Relaxed crystal structures

Cr2O3 (R-3), relaxed in r2SCAN+U:
{"group": "R-3", "cell": {"a": 8.368, "c": 9.974}, "sites": [["Cr", "18f", 0.0464, 0.2652, 0.2054], ["Cr", "3a", 0, 0, 0], ["Cr", "3b", 0, 0, 0.5], ["O", "18f", 0.0242, 0.2102, 0.3963], ["O", "18f", 0.1913, 0.164, 0.1255]]}

Cr2O3 (Fddd), relaxed in r2SCAN+U:
{"group": "Fddd", "origin": 2, "cell": {"a": 8.142, "b": 5.873, "c": 17.327}, "sites": [["Cr", "16g", 0.125, 0.125, 0.0391], ["Cr", "16g", 0.125, 0.125, 0.381], ["O", "16f", 0.125, 0.3459, 0.125], ["O", "32h", 0.1147, 0.3541, 0.298]]}

Cr2O3 (Pccn), relaxed in r2SCAN+U:
{"group": "Pccn", "cell": {"a": 7.195, "b": 5.255, "c": 5.113}, "sites": [["Cr", "8e", 0.152, 0.9967, 0.1928], ["O", "8e", 0.0943, 0.8488, 0.8335], ["O", "4c", 0.25, 0.25, 0.9611]]}

Cr2O3 (C2/m), relaxed in r2SCAN+U:
{"group": "C2/m", "cell": {"a": 10.772, "b": 2.913, "c": 6.589, "beta": 106.39}, "sites": [["Cr", "4i", 0.1447, 0, 0.8234], ["Cr", "4i", 0.3477, 0, 0.6694], ["O", "4i", 0.2045, 0, 0.1427], ["O", "4i", 0.4703, 0, 0.203], ["O", "4i", 0.8467, 0, 0.4724]]}

Cr2O3 (P21/c), relaxed in r2SCAN+U:
{"group": "P2_1/c", "cell": {"a": 4.966, "b": 7.167, "c": 5.667, "beta": 107.48}, "sites": [["Cr", "4e", 0.5316, 0.1814, 0.3785], ["Cr", "4e", 0.0113, 0.0088, 0.7647], ["O", "4e", 0.8014, 0.256, 0.7005], ["O", "4e", 0.2641, 0.0791, 0.0816], ["O", "4e", 0.278, 0.0555, 0.561]]}

Cr2O3 (R-3), relaxed in PBE+U:
{"group": "R-3", "cell": {"a": 8.453, "c": 10.099}, "sites": [["Cr", "18f", 0.0466, 0.2646, 0.2061], ["Cr", "3a", 0, 0, 0], ["Cr", "3b", 0, 0, 0.5], ["O", "18f", 0.0258, 0.2112, 0.397], ["O", "18f", 0.1913, 0.1642, 0.1257]]}

Cr2O3 (Pn-3m), relaxed in r2SCAN+U:
{"group": "Pn-3m", "origin": 2, "cell": {"a": 4.661}, "sites": [["Cr", "4b", 0, 0, 0], ["O", "6d", 0.25, 0.75, 0.75]]}
